Relaxed crystal structures

Pt6GeSi (I-42m), relaxed in r2SCAN:
{"group": "I-42m", "cell": {"a": 5.505, "c": 7.929}, "sites": [["Ge", "2a", 0, 0, 0], ["Si", "2b", 0, 0, 0.5], ["Pt", "4c", 0, 0.5, 0], ["Pt", "8i", 0.185, 0.185, 0.2569]]}

Pt14AlGe (P4/mmm), relaxed in r2SCAN:
{"group": "P4/mmm", "cell": {"a": 5.556, "c": 7.856}, "sites": [["Ge", "1a", 0, 0, 0], ["Al", "1d", 0.5, 0.5, 0.5], ["Pt", "1c", 0.5, 0.5, 0], ["Pt", "1b", 0, 0, 0.5], ["Pt", "2f", 0, 0.5, 0], ["Pt", "2e", 0, 0.5, 0.5], ["Pt", "8r", 0.2518, 0.2518, 0.2532]]}

Rh3Pt8Ge (P-3m1), relaxed in r2SCAN:
{"group": "P-3m1", "cell": {"a": 5.515, "c": 6.771}, "sites": [["Ge", "1a", 0, 0, 0], ["Rh", "3e", 0.5, 0, 0], ["Pt", "2d", "1/3", "2/3", 0.3243], ["Pt", "6i", 0.8337, 0.1663, 0.3277]]}

Pt14CuGe (P4/mmm), relaxed in r2SCAN:
{"group": "P4/mmm", "cell": {"a": 5.54, "c": 7.852}, "sites": [["Ge", "1a", 0, 0, 0], ["Cu", "1d", 0.5, 0.5, 0.5], ["Pt", "1c", 0.5, 0.5, 0], ["Pt", "1b", 0, 0, 0.5], ["Pt", "2f", 0, 0.5, 0], ["Pt", "2e", 0, 0.5, 0.5], ["Pt", "8r", 0.2505, 0.2505, 0.2521]]}

Pt8GeB3 (P-3m1), relaxed in r2SCAN:
{"group": "P-3m1", "cell": {"a": 6.816, "c": 4.201}, "sites": [["Ge", "1a", 0, 0, 0], ["B", "3e", 0.5, 0, 0], ["Pt", "2d", "1/3", "2/3", 0.2339], ["Pt", "6i", 0.8173, 0.1827, 0.266]]}

Pt14CuGe (P2/m), relaxed in r2SCAN:
{"group": "P2/m", "cell": {"a": 4.8, "b": 5.555, "c": 9.502, "beta": 108.07}, "sites": [["Ge", "1a", 0, 0, 0], ["Cu", "1b", 0, 0.5, 0], ["Pt", "2j", 0.5, 0.2513, 0], ["Pt", "4o", 0.0083, 0.2491, 0.2361], ["Pt", "2m", 0.5147, 0, 0.2499], ["Pt", "2n", 0.5108, 0.5, 0.2483], ["Pt", "1c", 0, 0, 0.5], ["Pt", "1f", 0, 0.5, 0.5], ["Pt", "2l", 0.5, 0.2503, 0.5]]}

Pt14CuGe (P2), relaxed in r2SCAN:
{"group": "P2", "cell": {"a": 4.807, "b": 5.533, "c": 9.624, "beta": 109.75}, "sites": [["Ge", "1a", 0, -0.02, 0], ["Pt", "1a", 0, 0.457, 0], ["Cu", "1c", 0.5, 0.2472, 0], ["Pt", "1c", 0.5, 0.746, 0], ["Pt", "2e", -0.0121, 0.2335, 0.2456], ["Pt", "2e", -0.0018, 0.7365, 0.2418], ["Pt", "2e", 0.4854, -0.0077, 0.2398], ["Pt", "2e", 0.4979, 0.4876, 0.2448], ["Pt", "1b", 0, -0.0111, 0.5], ["Pt", "1b", 0, 0.491, 0.5], ["Pt", "1d", 0.5, 0.2379, 0.5], ["Pt", "1d", 0.5, 0.7392, 0.5]]}

Pt14CuGe (C2/m), no spin, relaxed in r2SCAN:
{"group": "C2/m", "cell": {"a": 9.611, "b": 5.556, "c": 9.491, "beta": 108.06}, "sites": [["Ge", "2a", 0, 0, 0], ["Cu", "2b", 0, 0.5, 0], ["Pt", "4e", 0.25, 0.25, 0], ["Pt", "8j", 0.0037, 0.2481, 0.2359], ["Pt", "4i", 0.2582, 0, 0.2505], ["Pt", "4i", 0.7539, 0, 0.2476], ["Pt", "2c", 0, 0, 0.5], ["Pt", "2d", 0, 0.5, 0.5], ["Pt", "4f", 0.25, 0.25, 0.5]]}

Pt14CuGe (R3m), relaxed in PBEsol:
{"group": "R3m", "cell": {"a": 5.517, "c": 26.97}, "sites": [["Ge", "3a", 0, 0, 0], ["Cu", "3a", 0, 0, 0.7492], ["Pt", "3a", 0, 0, 0.2492], ["Pt", "3a", 0, 0, 0.4989], ["Pt", "9b", 0.5012, 0.4988, 0.0004], ["Pt", "9b", 0.5009, 0.4991, 0.2502], ["Pt", "9b", 0.4989, 0.5011, 0.4979], ["Pt", "9b", 0.4992, 0.5008, 0.7484]]}

Pt14ZnGe (R3m), relaxed in r2SCAN:
{"group": "R3m", "cell": {"a": 5.554, "c": 27.207}, "sites": [["Ge", "3a", 0, 0, 0], ["Zn", "3a", 0, 0, 0.7505], ["Pt", "3a", 0, 0, 0.2498], ["Pt", "3a", 0, 0, 0.4995], ["Pt", "9b", 0.501, 0.499, 0.001], ["Pt", "9b", 0.5009, 0.4991, 0.2509], ["Pt", "9b", 0.4991, 0.5009, 0.4987], ["Pt", "9b", 0.499, 0.501, 0.749]]}

Pt14CuGe (P-1), no spin, relaxed in r2SCAN:
{"group": "P-1", "cell": {"a": 4.793, "b": 5.572, "c": 9.147, "alpha": 81.2, "beta": 94.05, "gamma": 90.02}, "sites": [["Ge", "1a", 0, 0, 0], ["Cu", "1c", 0, 0.5, 0], ["Pt", "2i", 0.4995, 0.2513, 0], ["Pt", "2i", 0.8862, 0.1893, 0.2379], ["Pt", "2i", 0.8863, 0.6907, 0.2387], ["Pt", "2i", 0.3857, 0.9375, 0.2474], ["Pt", "2i", 0.3825, 0.4384, 0.2459], ["Pt", "2i", 0.7521, 0.8741, 0.5034], ["Pt", "2i", 0.7522, 0.375, 0.5012]]}

Pt14CuGe (P-1), relaxed in r2SCAN:
{"group": "P-1", "cell": {"a": 4.793, "b": 5.572, "c": 9.147, "alpha": 81.2, "beta": 94.05, "gamma": 90.01}, "sites": [["Ge", "1a", 0, 0, 0], ["Cu", "1c", 0, 0.5, 0], ["Pt", "2i", 0.4995, 0.2512, 0], ["Pt", "2i", 0.8861, 0.1893, 0.2379], ["Pt", "2i", 0.8863, 0.6906, 0.2387], ["Pt", "2i", 0.3857, 0.9375, 0.2474], ["Pt", "2i", 0.3825, 0.4383, 0.2459], ["Pt", "2i", 0.7521, 0.8741, 0.5034], ["Pt", "2i", 0.7522, 0.375, 0.5013]]}
